Relaxed structures from a DFT study of the etch step (*N)2(*NH)GeF + HCl(g) → (*N)2GeClF···*NH2 (HCl adding across the Ge-N back bond (to *NH); Ge in place of the reacting Si atom) on β-Si3N4(0001) with 6.0 NH2 and 6.0 NH per nm²

They can include metastable forms, forms that only their symmetry keeps from distorting, and reference structures, such as a clean host or a free molecule. Many lattices were held, and may come from another functional. Learned potentials proposed many of the starting structures, and made any amorphous part.

A slab (1 Cl, 1 F, 1 Ge, 44 H, 68 N and 44 Si atoms), relaxed in r2SCAN+rVV10 with the first 60 atoms held:
159
Lattice="13.1581 0 0 -6.5791 11.3953 0 0 0 25" pbc="T T F"
H 10.907 0.976 6
H 6.859 1.361 6
H 1.971 1.461 6
H 4.328 4.775 6
H 0.28 5.159 6
H 8.55 5.26 6
H -2.251 8.573 6
H 6.859 8.958 6
H 1.971 9.058 6
H 4.546 1.866 6.36
H -0.657 2.727 6.36
H 9.269 3.005 6.359
H -2.033 5.664 6.36
H 5.922 6.525 6.36
H 2.689 6.803 6.359
H 4.546 9.463 6.36
H -0.657 10.323 6.36
H -3.89 10.602 6.359
N 8.772 0 7.197
Si 10.487 0.212 7.197
Si 7.731 1.379 7.197
Si 1.52 2.207 7.197
N -0.203 2.392 7.197
N 4.609 2.426 7.197
N 8.752 2.779 7.197
N 2.193 3.798 7.197
Si 3.908 4.011 7.197
Si 1.152 5.177 7.197
Si 8.099 6.006 7.197
N -1.97 6.225 7.197
N 6.376 6.191 7.197
N 2.173 6.577 7.197
N -4.386 7.597 7.197
Si -2.672 7.809 7.197
Si 7.731 8.975 7.197
Si 1.52 9.804 7.197
N -0.203 9.989 7.197
N 4.609 10.023 7.197
N -4.406 10.375 7.197
N 4.386 0 8.649
N 10.985 1.02 8.649
N 1.97 1.372 8.649
N 6.783 1.406 8.649
Si 5.059 1.591 8.649
Si -1.152 2.42 8.649
Si 9.251 3.586 8.649
N -2.193 3.799 8.649
N 4.406 4.818 8.649
N 0.203 5.205 8.649
N 8.549 5.171 8.649
Si -1.52 5.389 8.649
Si 5.427 6.218 8.649
Si 2.672 7.384 8.649
N 4.386 7.597 8.649
N -2.173 8.617 8.649
N 1.97 8.969 8.649
N 6.782 9.003 8.649
Si 5.059 9.188 8.649
Si -1.152 10.017 8.649
Si -3.908 11.183 8.649
N 8.767 0.01 10.121
Si 10.483 0.199 10.102
Si 7.733 1.398 10.104
Si 1.518 2.217 10.079
N -0.219 2.396 10.119
N 4.61 2.418 10.09
N 8.768 2.795 10.101
N 2.193 3.803 10.136
Si 3.917 4.008 10.104
Si 1.157 5.195 10.114
Si 8.086 6.002 10.102
N -1.954 6.206 10.099
N 6.364 6.192 10.089
N 2.176 6.595 10.095
N 8.773 7.587 10.122
Si -2.667 7.793 10.102
Si 7.736 8.97 10.099
Si 1.504 9.812 10.098
N -0.22 9.987 10.094
N 4.618 10.019 10.091
N -4.391 10.366 10.081
N 2.003 1.344 11.469
N 6.775 1.429 11.548
Si 5.056 1.586 11.549
Si -1.207 2.397 11.54
N 4.413 4.824 11.548
Si 2.676 7.423 11.545
N -2.191 8.607 11.549
N 1.96 8.989 11.544
N 6.793 9.006 11.546
Si -3.894 11.155 11.538
N 10.972 0.997 11.573
Si 9.237 3.605 11.572
N 0.222 5.188 11.579
N 8.538 5.178 11.556
Si -1.495 5.397 11.573
Si 5.424 6.226 11.551
N 4.392 7.613 11.637
Si 5.08 9.197 11.554
Si -1.165 9.992 11.555
N -2.181 3.795 11.693
N -2.187 11.387 11.65
N 4.492 2.476 12.904
N 8.724 2.724 12.938
N 6.427 6.219 12.929
N -2.03 6.274 12.925
N 2.165 6.587 12.926
N -0.173 9.966 12.937
N 4.585 10.081 12.932
N -4.475 10.36 12.922
Si 10.417 0.217 13.048
Si 7.694 1.361 13.014
N -0.173 2.146 13.042
Ge 1.743 2.227 13.019
Si 3.93 4.095 13.04
Si 8.122 6.018 13.024
Si -2.694 7.846 13.029
Si 7.705 8.969 13.027
Si 1.519 9.782 13.023
Si 1.122 5.257 13.086
N 2.141 11.382 13.139
N 2.215 3.92 13.221
N 8.761 7.613 13.171
H -0.285 1.15 13.266
H 9.465 2.687 13.639
H -2.386 5.645 13.645
H 6.072 6.873 13.628
H 4.409 1.891 13.73
H 2.856 6.633 13.67
H 4.282 9.445 13.669
H -3.902 10.54 13.74
H -0.562 10.565 13.663
H -0.463 2.62 13.942
F 2.303 1.282 14.356
N 6.699 1.317 14.425
N 8.683 5.195 14.425
N -2.25 8.713 14.445
N 6.721 8.894 14.44
N 2.087 8.996 14.445
N 10.741 1.074 14.484
N 4.391 4.93 14.456
N 0.233 5.301 14.511
H 8.39 4.246 14.602
H 5.358 5.141 14.646
H -0.551 5.925 14.612
H 6.207 2.158 14.696
H 1.726 8.085 14.691
H -1.269 8.821 14.659
H 6.153 9.699 14.666
H 11.589 1.387 14.969
H 7.132 0.895 15.237
H 10.009 0.98 15.175
H 0.197 4.508 15.156
H 3.855 4.721 15.287
H 8.744 5.738 15.275
H -2.78 8.483 15.275
H 7.227 8.591 15.263
H 2.175 9.587 15.261
Cl -0.161 2.56 16.038

A slab (1 Cl, 1 F, 1 Ge, 44 H, 68 N and 44 Si atoms), relaxed in r2SCAN+rVV10 with the first 60 atoms held:
159
Lattice="13.1581 0 0 -6.5791 11.3953 0 0 0 25" pbc="T T F"
H 10.907 0.976 6
H 6.859 1.361 6
H 1.971 1.461 6
H 4.328 4.775 6
H 0.28 5.159 6
H 8.55 5.26 6
H -2.251 8.573 6
H 6.859 8.958 6
H 1.971 9.058 6
H 4.546 1.866 6.36
H -0.657 2.727 6.36
H 9.269 3.005 6.359
H -2.033 5.664 6.36
H 5.922 6.525 6.36
H 2.689 6.803 6.359
H 4.546 9.463 6.36
H -0.657 10.323 6.36
H -3.89 10.602 6.359
N 8.772 0 7.197
Si 10.487 0.212 7.197
Si 7.731 1.379 7.197
Si 1.52 2.207 7.197
N -0.203 2.392 7.197
N 4.609 2.426 7.197
N 8.752 2.779 7.197
N 2.193 3.798 7.197
Si 3.908 4.011 7.197
Si 1.152 5.177 7.197
Si 8.099 6.006 7.197
N -1.97 6.225 7.197
N 6.376 6.191 7.197
N 2.173 6.577 7.197
N -4.386 7.597 7.197
Si -2.672 7.809 7.197
Si 7.731 8.975 7.197
Si 1.52 9.804 7.197
N -0.203 9.989 7.197
N 4.609 10.023 7.197
N -4.406 10.375 7.197
N 4.386 0 8.649
N 10.985 1.02 8.649
N 1.97 1.372 8.649
N 6.783 1.406 8.649
Si 5.059 1.591 8.649
Si -1.152 2.42 8.649
Si 9.251 3.586 8.649
N -2.193 3.799 8.649
N 4.406 4.818 8.649
N 0.203 5.205 8.649
N 8.549 5.171 8.649
Si -1.52 5.389 8.649
Si 5.427 6.218 8.649
Si 2.672 7.384 8.649
N 4.386 7.597 8.649
N -2.173 8.617 8.649
N 1.97 8.969 8.649
N 6.782 9.003 8.649
Si 5.059 9.188 8.649
Si -1.152 10.017 8.649
Si -3.908 11.183 8.649
N 8.77 0.011 10.127
Si 10.488 0.196 10.098
Si 7.734 1.4 10.109
Si 1.512 2.212 10.081
N -0.217 2.402 10.108
N 4.613 2.409 10.099
N 8.764 2.796 10.104
N 2.192 3.796 10.138
Si 3.917 3.999 10.104
Si 1.156 5.19 10.115
Si 8.087 6.005 10.108
N -1.946 6.217 10.098
N 6.364 6.186 10.082
N 2.17 6.594 10.091
N -4.383 7.592 10.115
Si -2.666 7.799 10.105
Si 7.74 8.975 10.098
Si 1.501 9.815 10.098
N -0.223 9.993 10.096
N 4.62 10.017 10.088
N -4.389 10.373 10.087
N 1.949 1.334 11.498
Si -1.216 2.421 11.515
Si 5.413 6.214 11.535
Si 2.679 7.432 11.527
N 1.951 8.993 11.546
N 6.801 9.016 11.546
Si 5.089 9.178 11.541
N 11.002 0.989 11.568
N 6.795 1.43 11.57
Si 5.07 1.58 11.561
Si 9.235 3.625 11.566
N -2.192 3.814 11.622
N 4.41 4.804 11.55
N 0.231 5.196 11.592
N 8.524 5.188 11.567
Si -1.494 5.402 11.564
N 4.39 7.604 11.595
N -2.176 8.595 11.561
Si -1.166 9.993 11.563
Si -3.904 11.157 11.555
N -2.192 11.387 11.654
N 4.49 2.454 12.92
N 8.792 2.717 12.937
N -2.022 6.246 12.94
N 6.394 6.233 12.909
N 2.202 6.597 12.916
N -0.163 10.002 12.943
N 4.544 10.009 12.925
N -4.455 10.346 12.943
Si 10.464 0.176 13.018
Si 7.739 1.381 13.033
Ge 1.621 2.242 13.018
Si 3.927 4.074 13.043
Si -2.691 7.817 13.035
Si 7.717 8.953 13.028
Si 1.528 9.799 13.026
N -0.263 2.402 13.056
Si 1.164 5.277 13.08
Si 8.078 6.02 13.052
N -4.387 7.598 13.141
N 2.21 3.906 13.228
N 2.184 11.394 13.167
H -0.563 3.215 13.621
H 2.913 6.623 13.644
H 6.042 6.882 13.612
H 4.134 9.36 13.597
H -0.734 1.606 13.662
H 4.37 1.861 13.735
H -2.16 5.618 13.736
H -3.826 10.452 13.736
H -0.533 10.625 13.659
H 9.311 2.996 13.773
N 11.226 0.881 14.403
N 6.752 1.359 14.45
N 6.717 8.833 14.42
N 2.094 8.996 14.444
F 2.017 1.346 14.453
N 4.385 4.922 14.452
N -2.249 8.681 14.456
H 6.194 2.182 14.638
H 5.34 5.182 14.645
N 8.293 5.252 14.555
N 0.36 5.433 14.564
H -0.361 6.141 14.618
H -1.268 8.846 14.633
H 6.081 9.584 14.635
H 7.803 4.37 14.653
H 1.749 8.07 14.656
H 10.891 1.735 14.869
H 9.208 5.124 14.981
H 11.521 0.212 15.103
H 0.051 4.647 15.124
H 7.168 8.465 15.247
H 7.263 1.104 15.287
H 3.838 4.749 15.283
H -2.716 8.352 15.293
H 2.097 9.578 15.272
Cl 10.961 3.788 15.458

A slab (1 Cl, 1 F, 1 Ge, 44 H, 68 N and 44 Si atoms), relaxed in r2SCAN+rVV10 with the first 60 atoms held:
159
Lattice="13.1581 0 0 -6.5791 11.3953 0 0 0 25" pbc="T T F"
H 10.907 0.976 6
H 6.859 1.361 6
H 1.971 1.461 6
H 4.328 4.775 6
H 0.28 5.159 6
H 8.55 5.26 6
H -2.251 8.573 6
H 6.859 8.958 6
H 1.971 9.058 6
H 4.546 1.866 6.36
H -0.657 2.727 6.36
H 9.269 3.005 6.359
H -2.033 5.664 6.36
H 5.922 6.525 6.36
H 2.689 6.803 6.359
H 4.546 9.463 6.36
H -0.657 10.323 6.36
H -3.89 10.602 6.359
N 8.772 0 7.197
Si 10.487 0.212 7.197
Si 7.731 1.379 7.197
Si 1.52 2.207 7.197
N -0.203 2.392 7.197
N 4.609 2.426 7.197
N 8.752 2.779 7.197
N 2.193 3.798 7.197
Si 3.908 4.011 7.197
Si 1.152 5.177 7.197
Si 8.099 6.006 7.197
N -1.97 6.225 7.197
N 6.376 6.191 7.197
N 2.173 6.577 7.197
N -4.386 7.597 7.197
Si -2.672 7.809 7.197
Si 7.731 8.975 7.197
Si 1.52 9.804 7.197
N -0.203 9.989 7.197
N 4.609 10.023 7.197
N -4.406 10.375 7.197
N 4.386 0 8.649
N 10.985 1.02 8.649
N 1.97 1.372 8.649
N 6.783 1.406 8.649
Si 5.059 1.591 8.649
Si -1.152 2.42 8.649
Si 9.251 3.586 8.649
N -2.193 3.799 8.649
N 4.406 4.818 8.649
N 0.203 5.205 8.649
N 8.549 5.171 8.649
Si -1.52 5.389 8.649
Si 5.427 6.218 8.649
Si 2.672 7.384 8.649
N 4.386 7.597 8.649
N -2.173 8.617 8.649
N 1.97 8.969 8.649
N 6.782 9.003 8.649
Si 5.059 9.188 8.649
Si -1.152 10.017 8.649
Si -3.908 11.183 8.649
Si 10.492 0.192 10.097
Si 7.74 1.377 10.096
Si 1.517 2.197 10.131
N -0.218 2.401 10.098
N 4.622 2.419 10.091
N 8.763 2.784 10.093
N 2.194 3.791 10.131
Si 3.912 4.002 10.101
Si 1.163 5.179 10.1
Si 8.084 6.013 10.097
N -1.95 6.22 10.092
N 6.362 6.194 10.089
N 2.173 6.59 10.094
N -4.383 7.596 10.122
Si -2.665 7.804 10.103
Si 7.74 8.985 10.1
Si 1.5 9.801 10.101
N -0.222 9.989 10.096
N 4.623 10.011 10.095
N -4.394 10.384 10.096
N 2.199 11.389 10.118
N 6.804 1.389 11.542
Si -1.214 2.421 11.495
Si 9.231 3.611 11.543
N 4.392 4.833 11.537
N 8.53 5.181 11.549
Si -1.496 5.401 11.55
Si 5.414 6.216 11.545
N 6.79 8.982 11.545
N 10.989 0.996 11.564
N 1.93 1.354 11.578
Si 5.087 1.598 11.55
N 10.953 3.815 11.627
N 0.222 5.178 11.561
Si 2.662 7.402 11.554
N 4.379 7.601 11.645
N -2.179 8.608 11.555
N 1.948 8.973 11.552
Si 5.08 9.178 11.552
Si -1.174 10.014 11.559
Si -3.919 11.191 11.571
N 4.384 0.014 11.653
N 4.688 2.536 12.918
N 8.742 2.721 12.915
N 6.415 6.201 12.929
N -2.017 6.264 12.923
N 2.158 6.543 12.945
N -0.169 9.995 12.941
N 4.578 10.043 12.941
N -4.468 10.313 12.926
Si 10.449 0.191 13.02
Si 7.714 1.358 13.014
N -0.277 2.436 13.004
Si 3.942 4.062 13.021
Si 1.162 5.167 13.029
Si 8.106 6.006 13.011
Si -2.688 7.84 13.026
Si 7.707 8.939 13.02
Si 1.522 9.794 13.018
N 2.174 11.388 13.142
N 2.237 3.831 13.213
N 8.77 7.584 13.174
Ge 1.631 2.119 13.28
H -0.41 3.345 13.496
H -2.381 5.627 13.628
H 2.913 6.507 13.633
H 6.072 6.869 13.622
H 4.162 9.401 13.619
H -0.816 1.804 13.651
H 4.383 1.907 13.656
H -3.898 10.503 13.743
H -0.537 10.627 13.65
H 9.208 3.046 13.752
F 2.864 1.114 14.11
N 11.053 0.946 14.448
N 0.115 5.025 14.381
N 4.336 4.965 14.437
N 8.624 5.156 14.44
N -2.24 8.691 14.445
N 6.709 8.826 14.426
N 2.108 8.996 14.428
N 6.775 1.31 14.453
H 5.303 5.17 14.64
H -0.552 5.752 14.591
H 1.793 8.056 14.624
H -1.268 8.87 14.643
H 6.065 9.584 14.601
H 6.137 2.058 14.679
H 8.048 4.371 14.719
H 11.763 0.514 15.025
H 10.541 1.631 14.981
H 0.464 4.535 15.196
H 8.742 5.775 15.233
H 7.224 0.927 15.273
H 3.827 4.671 15.261
H -2.78 8.52 15.281
H 7.218 8.59 15.269
H 2.141 9.563 15.264
Cl 0.829 2.037 15.604

A slab (1 Cl, 1 F, 1 Ge, 44 H, 68 N and 44 Si atoms), relaxed in r2SCAN+rVV10 with the first 60 atoms held:
159
Lattice="13.1581 0 0 -6.5791 11.3953 0 0 0 25" pbc="T T F"
H 10.907 0.976 6
H 6.859 1.361 6
H 1.971 1.461 6
H 4.328 4.775 6
H 0.28 5.159 6
H 8.55 5.26 6
H -2.251 8.573 6
H 6.859 8.958 6
H 1.971 9.058 6
H 4.546 1.866 6.36
H -0.657 2.727 6.36
H 9.269 3.005 6.359
H -2.033 5.664 6.36
H 5.922 6.525 6.36
H 2.689 6.803 6.359
H 4.546 9.463 6.36
H -0.657 10.323 6.36
H -3.89 10.602 6.359
N 8.772 0 7.197
Si 10.487 0.212 7.197
Si 7.731 1.379 7.197
Si 1.52 2.207 7.197
N -0.203 2.392 7.197
N 4.609 2.426 7.197
N 8.752 2.779 7.197
N 2.193 3.798 7.197
Si 3.908 4.011 7.197
Si 1.152 5.177 7.197
Si 8.099 6.006 7.197
N -1.97 6.225 7.197
N 6.376 6.191 7.197
N 2.173 6.577 7.197
N -4.386 7.597 7.197
Si -2.672 7.809 7.197
Si 7.731 8.975 7.197
Si 1.52 9.804 7.197
N -0.203 9.989 7.197
N 4.609 10.023 7.197
N -4.406 10.375 7.197
N 4.386 0 8.649
N 10.985 1.02 8.649
N 1.97 1.372 8.649
N 6.783 1.406 8.649
Si 5.059 1.591 8.649
Si -1.152 2.42 8.649
Si 9.251 3.586 8.649
N -2.193 3.799 8.649
N 4.406 4.818 8.649
N 0.203 5.205 8.649
N 8.549 5.171 8.649
Si -1.52 5.389 8.649
Si 5.427 6.218 8.649
Si 2.672 7.384 8.649
N 4.386 7.597 8.649
N -2.173 8.617 8.649
N 1.97 8.969 8.649
N 6.782 9.003 8.649
Si 5.059 9.188 8.649
Si -1.152 10.017 8.649
Si -3.908 11.183 8.649
N 8.772 0.004 10.129
Si 10.489 0.199 10.09
Si 7.733 1.395 10.105
Si 1.507 2.212 10.084
N -0.221 2.4 10.105
N 4.612 2.413 10.093
N 8.764 2.792 10.102
N 2.19 3.801 10.141
Si 3.915 4.001 10.105
Si 1.158 5.194 10.107
Si 8.087 6.003 10.106
N -1.955 6.217 10.091
N 6.362 6.189 10.091
N 2.18 6.594 10.098
N 8.773 7.592 10.123
Si -2.667 7.8 10.102
Si 7.739 8.976 10.098
Si 1.503 9.808 10.101
N -0.219 9.989 10.095
N 4.617 10.013 10.094
N -4.392 10.371 10.086
N 1.96 1.341 11.495
N 6.795 9.01 11.549
Si 5.083 9.176 11.548
Si -3.908 11.167 11.549
N 10.995 1.005 11.554
N 6.783 1.411 11.552
Si 5.063 1.578 11.551
Si -1.178 2.428 11.558
Si 9.242 3.611 11.566
N -2.194 3.815 11.642
N 4.414 4.804 11.556
N 0.22 5.224 11.568
N 8.534 5.182 11.561
Si -1.505 5.404 11.558
Si 5.424 6.207 11.554
Si 2.671 7.414 11.554
N 4.389 7.597 11.641
N -2.172 8.604 11.551
N 1.952 8.982 11.557
Si -1.164 10.001 11.559
N -2.196 11.387 11.647
Si 10.421 0.184 12.95
N 4.503 2.445 12.916
N 8.757 2.71 12.926
N 6.424 6.21 12.931
N -2.015 6.267 12.934
N -0.17 10.004 12.945
N 4.553 10.038 12.934
N -4.456 10.35 12.935
Si 7.697 1.376 13.03
Ge 1.555 2.228 13.02
N -0.253 2.427 13.027
Si 3.924 4.051 13.038
Si 1.14 5.224 13.041
Si 8.117 6.012 13.036
N 2.174 6.573 12.954
Si -2.687 7.842 13.025
Si 7.718 8.961 13.022
Si 1.517 9.797 13.028
N 8.748 0.001 13.162
N 2.217 3.89 13.232
N -4.387 7.607 13.156
H -0.465 3.268 13.582
H -2.444 5.632 13.611
H 2.932 6.527 13.637
H 6.074 6.867 13.63
H 4.11 9.398 13.598
H -0.514 10.667 13.643
H 4.29 1.828 13.695
H -3.827 10.467 13.725
H 9.202 2.956 13.809
H 11.941 1.477 14.18
N 6.699 1.308 14.428
F 2.06 1.353 14.447
N 4.4 4.917 14.444
N 0.124 5.102 14.422
N -2.254 8.723 14.435
N 6.716 8.846 14.42
N 2.11 9.013 14.446
N 11.084 0.946 14.461
H 6.096 2.114 14.543
N 8.685 5.251 14.457
H 5.383 5.102 14.588
H -0.586 5.805 14.577
H 1.801 8.069 14.628
H -1.28 8.912 14.621
H 6.058 9.589 14.595
H 8.441 4.342 14.833
H 10.417 1.579 15.03
H 11.362 0.215 15.112
H 8.928 5.867 15.22
H 7.297 1.267 15.256
H 3.955 4.598 15.296
H 0.585 4.83 15.28
H -2.756 8.479 15.278
H 7.2 8.577 15.267
H 2.046 9.586 15.28
Cl 9.247 2.494 16.207

A slab (1 Cl, 1 F, 1 Ge, 44 H, 68 N and 44 Si atoms), relaxed in r2SCAN+rVV10 with the first 60 atoms held:
159
Lattice="13.1581 0 0 -6.5791 11.3953 0 0 0 25" pbc="T T F"
H 10.907 0.976 6
H 6.859 1.361 6
H 1.971 1.461 6
H 4.328 4.775 6
H 0.28 5.159 6
H 8.55 5.26 6
H -2.251 8.573 6
H 6.859 8.958 6
H 1.971 9.058 6
H 4.546 1.866 6.36
H -0.657 2.727 6.36
H 9.269 3.005 6.359
H -2.033 5.664 6.36
H 5.922 6.525 6.36
H 2.689 6.803 6.359
H 4.546 9.463 6.36
H -0.657 10.323 6.36
H -3.89 10.602 6.359
N 8.772 0 7.197
Si 10.487 0.212 7.197
Si 7.731 1.379 7.197
Si 1.52 2.207 7.197
N -0.203 2.392 7.197
N 4.609 2.426 7.197
N 8.752 2.779 7.197
N 2.193 3.798 7.197
Si 3.908 4.011 7.197
Si 1.152 5.177 7.197
Si 8.099 6.006 7.197
N -1.97 6.225 7.197
N 6.376 6.191 7.197
N 2.173 6.577 7.197
N -4.386 7.597 7.197
Si -2.672 7.809 7.197
Si 7.731 8.975 7.197
Si 1.52 9.804 7.197
N -0.203 9.989 7.197
N 4.609 10.023 7.197
N -4.406 10.375 7.197
N 4.386 0 8.649
N 10.985 1.02 8.649
N 1.97 1.372 8.649
N 6.783 1.406 8.649
Si 5.059 1.591 8.649
Si -1.152 2.42 8.649
Si 9.251 3.586 8.649
N -2.193 3.799 8.649
N 4.406 4.818 8.649
N 0.203 5.205 8.649
N 8.549 5.171 8.649
Si -1.52 5.389 8.649
Si 5.427 6.218 8.649
Si 2.672 7.384 8.649
N 4.386 7.597 8.649
N -2.173 8.617 8.649
N 1.97 8.969 8.649
N 6.782 9.003 8.649
Si 5.059 9.188 8.649
Si -1.152 10.017 8.649
Si -3.908 11.183 8.649
N 8.769 0.005 10.127
Si 10.49 0.201 10.101
Si 7.736 1.394 10.103
Si 1.504 2.214 10.081
N -0.222 2.396 10.106
N 4.616 2.415 10.095
N 8.758 2.796 10.096
N 2.191 3.802 10.142
Si 3.916 4.003 10.106
Si 1.157 5.195 10.109
Si 8.086 6.005 10.101
N -1.956 6.213 10.095
N 6.362 6.193 10.09
N 2.181 6.594 10.098
N -4.384 7.592 10.128
Si -2.665 7.797 10.102
Si 7.738 8.978 10.1
Si 1.506 9.809 10.099
N -0.218 9.988 10.093
N 4.618 10.013 10.092
N -4.387 10.371 10.086
N 1.981 1.343 11.488
Si -3.897 11.167 11.546
N 10.98 1.002 11.558
N 6.789 1.423 11.555
Si 5.069 1.583 11.553
Si -1.182 2.406 11.565
Si 9.241 3.608 11.558
N 4.42 4.808 11.556
N 0.219 5.223 11.57
N 8.531 5.18 11.556
Si -1.505 5.393 11.561
Si 5.422 6.217 11.553
Si 2.672 7.415 11.554
N 4.39 7.604 11.642
N -2.172 8.604 11.554
N 1.955 8.983 11.552
N 6.797 9.016 11.552
Si 5.079 9.192 11.555
Si -1.157 9.998 11.556
N -2.196 3.804 11.651
N -2.185 11.388 11.651
N 4.527 2.458 12.923
N 8.746 2.73 12.937
N 6.427 6.232 12.931
N -2.023 6.262 12.935
N 2.173 6.567 12.948
N -0.157 10.003 12.938
N 4.562 10.056 12.934
N -4.439 10.356 12.938
Si 10.467 0.227 13.027
Si 7.718 1.367 13.017
Ge 1.549 2.24 12.992
N -0.235 2.394 13.005
Si 3.931 4.06 13.04
Si 1.137 5.218 13.046
Si 8.12 6.023 13.017
Si -2.684 7.839 13.025
Si 7.718 8.977 13.025
Si 1.537 9.806 13.021
N 8.76 0.003 13.174
N 2.225 3.888 13.235
N -4.388 7.615 13.177
H 9.502 2.679 13.623
H -0.516 3.148 13.637
H -2.439 5.631 13.622
H 2.928 6.526 13.634
H 6.085 6.909 13.615
H 4.172 9.42 13.63
H -0.519 10.652 13.635
H 4.332 1.842 13.705
H -3.784 10.439 13.711
N 10.87 1.119 14.447
N 6.717 1.316 14.429
N 4.393 4.93 14.445
N 0.134 5.106 14.437
N 8.683 5.19 14.421
N -2.236 8.723 14.436
N 6.716 8.893 14.429
N 2.102 8.994 14.436
F 2.08 1.377 14.464
H 11.842 1.334 14.619
H 6.162 2.137 14.634
H 8.381 4.234 14.552
H 5.366 5.156 14.593
H -0.563 5.819 14.599
H 1.783 8.05 14.604
H -1.253 8.889 14.598
H 6.084 9.669 14.58
H 10.404 0.801 15.287
H 7.207 1.011 15.261
H 3.921 4.651 15.296
H 0.608 4.826 15.287
H 8.624 5.72 15.281
H -2.706 8.43 15.282
H 7.227 8.682 15.277
H 2.075 9.55 15.281
H 2.164 2.387 15.825
Cl 2.209 3.182 16.865

A slab (1 Cl, 1 F, 1 Ge, 44 H, 68 N and 44 Si atoms), relaxed in r2SCAN+rVV10 with the first 60 atoms held:
159
Lattice="13.1581 0 0 -6.5791 11.3953 0 0 0 25" pbc="T T F"
H 10.907 0.976 6
H 6.859 1.361 6
H 1.971 1.461 6
H 4.328 4.775 6
H 0.28 5.159 6
H 8.55 5.26 6
H -2.251 8.573 6
H 6.859 8.958 6
H 1.971 9.058 6
H 4.546 1.866 6.36
H -0.657 2.727 6.36
H 9.269 3.005 6.359
H -2.033 5.664 6.36
H 5.922 6.525 6.36
H 2.689 6.803 6.359
H 4.546 9.463 6.36
H -0.657 10.323 6.36
H -3.89 10.602 6.359
N 8.772 0 7.197
Si 10.487 0.212 7.197
Si 7.731 1.379 7.197
Si 1.52 2.207 7.197
N -0.203 2.392 7.197
N 4.609 2.426 7.197
N 8.752 2.779 7.197
N 2.193 3.798 7.197
Si 3.908 4.011 7.197
Si 1.152 5.177 7.197
Si 8.099 6.006 7.197
N -1.97 6.225 7.197
N 6.376 6.191 7.197
N 2.173 6.577 7.197
N -4.386 7.597 7.197
Si -2.672 7.809 7.197
Si 7.731 8.975 7.197
Si 1.52 9.804 7.197
N -0.203 9.989 7.197
N 4.609 10.023 7.197
N -4.406 10.375 7.197
N 4.386 0 8.649
N 10.985 1.02 8.649
N 1.97 1.372 8.649
N 6.783 1.406 8.649
Si 5.059 1.591 8.649
Si -1.152 2.42 8.649
Si 9.251 3.586 8.649
N -2.193 3.799 8.649
N 4.406 4.818 8.649
N 0.203 5.205 8.649
N 8.549 5.171 8.649
Si -1.52 5.389 8.649
Si 5.427 6.218 8.649
Si 2.672 7.384 8.649
N 4.386 7.597 8.649
N -2.173 8.617 8.649
N 1.97 8.969 8.649
N 6.782 9.003 8.649
Si 5.059 9.188 8.649
Si -1.152 10.017 8.649
Si -3.908 11.183 8.649
Si 10.491 0.192 10.096
Si 7.74 1.378 10.095
Si 1.516 2.197 10.131
N -0.217 2.4 10.097
N 4.622 2.42 10.091
N 8.764 2.783 10.095
N 2.195 3.79 10.131
Si 3.912 4.002 10.101
Si 1.164 5.178 10.1
Si 8.084 6.013 10.097
N -1.95 6.222 10.091
N 6.362 6.194 10.09
N 2.173 6.59 10.095
N -4.383 7.596 10.117
Si -2.666 7.806 10.104
Si 7.74 8.983 10.098
Si 1.499 9.801 10.1
N -0.223 9.988 10.097
N 4.622 10.011 10.095
N -4.393 10.383 10.099
N 2.198 11.388 10.117
N 6.805 1.387 11.541
Si 5.09 1.6 11.549
Si -1.217 2.424 11.493
Si 9.23 3.613 11.545
N 4.39 4.834 11.538
N 8.531 5.183 11.549
Si -1.495 5.402 11.547
Si 5.414 6.217 11.547
N 6.787 8.979 11.542
N 10.988 0.998 11.562
N 1.932 1.356 11.582
N 10.952 3.819 11.622
N 0.224 5.176 11.561
Si 2.662 7.402 11.554
N 4.379 7.602 11.648
N -2.184 8.61 11.556
N 1.947 8.973 11.552
Si 5.079 9.179 11.552
Si -1.175 10.012 11.56
Si -3.914 11.192 11.571
N 4.387 0.016 11.652
N 4.69 2.539 12.916
N 8.741 2.726 12.918
N 6.414 6.197 12.932
N -2.005 6.269 12.919
N 2.157 6.545 12.946
N -0.169 10.002 12.944
N 4.578 10.046 12.941
N -4.47 10.315 12.927
Si 10.448 0.195 13.018
Si 7.717 1.364 13.013
N -0.282 2.443 13.002
Si 3.942 4.064 13.022
Si 1.16 5.171 13.031
Si 8.108 6.011 13.012
Si -2.691 7.832 13.035
Si 7.703 8.939 13.016
Si 1.523 9.797 13.016
N 8.765 7.591 13.149
N 2.174 11.391 13.138
N 2.236 3.834 13.216
Ge 1.625 2.127 13.278
H -0.42 3.35 13.495
H -0.821 1.807 13.647
H 2.91 6.513 13.636
H 6.071 6.861 13.627
H 4.16 9.405 13.618
H -0.517 10.662 13.639
H 4.396 1.911 13.659
H -2.32 5.639 13.651
H 9.131 3.119 13.766
H -4.09 10.687 13.788
F 2.871 1.115 14.108
N 11.052 0.953 14.444
N 0.116 5.032 14.387
N 4.338 4.964 14.438
N 8.629 5.175 14.447
N 6.722 8.839 14.431
N 2.114 9 14.426
N 6.773 1.31 14.452
N -2.192 8.501 14.532
H 5.304 5.171 14.641
H -0.522 5.778 14.621
H 1.79 8.065 14.627
H -1.235 8.826 14.577
H 6.07 9.587 14.613
H 6.147 2.069 14.678
H 8.011 4.455 14.8
H 11.748 0.516 15.033
H 10.545 1.656 14.959
H -2.799 9.164 14.993
H 0.479 4.545 15.198
H 8.87 5.809 15.2
H 7.237 0.943 15.272
H 3.828 4.676 15.264
H 7.227 8.584 15.271
H 2.146 9.571 15.26
Cl 0.827 2.007 15.59
